Relaxed structures: In0.4375Ga0.5625P/ZnSe0.6875Te0.3125 on GaAs(110)

Each layer is strained to the substrate's lattice, and an alloy is one quasirandom cell.

A superlattice of the two layers (Ga18In14P32Se22Te10Zn32), relaxed in r2SCAN:
128
Lattice="7.9917 0 0 0 11.302 0 0 0 32.5766" pbc="T T T"
P 1.996 9.818 0.913
P 6.004 9.771 0.94
P 2.108 4.209 0.952
In 4.021 11.282 1.006
P 5.891 4.135 1.08
In 7.98 5.546 1.08
Ga 4.01 5.513 1.244
In 7.975 11.26 1.151
In 2.025 8.491 3.048
P 4.102 1.414 3.103
In 2.013 2.845 3.078
Ga 5.978 2.845 3.08
P 3.996 6.912 3.134
P 0.007 6.991 3.142
In 5.974 8.479 3.099
P 7.887 1.455 3.167
Ga 4.028 0.075 5.05
P 5.995 4.24 5.027
P 2.006 10.112 5.009
Ga 7.957 0.083 5.091
P 1.998 4.349 5.126
Ga 4.03 5.604 5.095
Ga 7.96 5.616 5.05
P 5.982 9.997 5.144
P 3.999 1.538 6.903
P 0.005 1.561 6.943
P 7.893 7.07 6.901
In 2.025 8.46 6.938
Ga 2.016 2.873 6.959
Ga 5.985 2.86 6.965
P 4.109 6.988 7.014
Ga 5.983 8.454 6.954
P 2.1 4.221 8.892
P 5.997 9.781 8.883
In 4.036 0.059 8.973
In 7.959 0.052 8.98
P 5.912 4.117 8.997
Ga 4.04 5.583 8.959
In 7.969 5.608 8.976
P 2.003 9.891 9
In 2.019 2.852 11.03
Ga 5.981 2.852 11.031
P 4.002 6.859 10.973
In 5.975 8.446 11.018
P 4.111 1.422 11.114
P 7.886 1.457 11.084
P 0.006 6.952 11.121
In 2.029 8.451 11.053
Ga 7.96 0.087 13.015
P 5.996 4.237 12.975
Ga 4.026 5.606 12.979
P 5.991 9.997 13.041
P 2.004 10.124 12.975
Ga 4.031 0.082 13.061
P 1.999 4.346 13.08
Ga 7.965 5.611 13.05
Ga 1.998 2.807 14.847
Ga 5.992 2.768 14.84
Ga 5.996 8.392 14.769
P 0.014 1.493 14.919
P 4.087 7.028 14.856
P 7.897 7.023 14.933
In 1.992 8.45 14.856
P 3.981 1.495 14.961
Zn 4.019 5.665 16.743
Zn 0.071 0.171 16.83
Zn 7.96 5.666 16.827
Zn 3.918 0.182 16.891
Se 1.996 4.231 16.892
Se 5.987 4.181 16.895
Te 5.988 9.879 16.936
Se 1.994 9.947 17.043
Se -0.001 1.498 18.9
Se 3.96 6.914 18.865
Zn 1.983 8.357 18.919
Se 3.975 1.478 18.998
Zn 1.992 2.89 18.962
Zn 5.976 2.866 18.978
Se 0.005 6.913 18.962
Zn 5.974 8.267 18.963
Zn 7.988 0.132 20.888
Zn 3.973 5.589 20.909
Se 1.985 4.214 21.018
Se 5.987 4.223 21.029
Te 1.989 9.842 21.042
Te 5.977 9.854 21.005
Zn 3.973 0.179 21.074
Zn 0.003 5.632 21.062
Te 0.006 1.449 23.124
Zn 5.905 2.944 23.146
Zn 2.073 2.972 23.132
Te 3.976 6.948 23.133
Zn 6.09 8.41 23.139
Se 3.975 1.472 23.158
Se 0.018 6.942 23.158
Zn 1.903 8.483 23.25
Zn 3.912 0.099 25.211
Se 1.992 4.207 25.248
Zn 7.983 5.601 25.219
Zn 0.084 0.042 25.312
Se 5.996 4.194 25.258
Zn 4.002 5.556 25.32
Se 2.003 9.866 25.259
Te 5.985 9.855 25.268
Zn 1.997 8.379 27.209
Se 0.016 1.477 27.276
Se 3.981 1.467 27.262
Zn 5.994 2.849 27.312
Zn 1.999 2.875 27.305
Se 0.016 6.941 27.272
Se 3.971 6.946 27.306
Zn 5.985 8.293 27.327
Zn 0.012 0.105 29.263
Zn 3.994 0.154 29.324
Zn 0.004 5.612 29.344
Zn 3.99 5.574 29.318
Se 1.997 4.206 29.359
Se 5.994 4.204 29.376
Te 2.012 9.82 29.362
Te 5.991 9.834 29.403
Te 0.01 1.543 31.426
Se 4.011 1.49 31.378
Se 0.003 6.978 31.41
Zn 2.129 3.033 31.534
Zn 5.891 3.038 31.59
Te 4.008 6.926 31.568
Zn 1.92 8.489 31.611
Zn 6.085 8.482 31.622
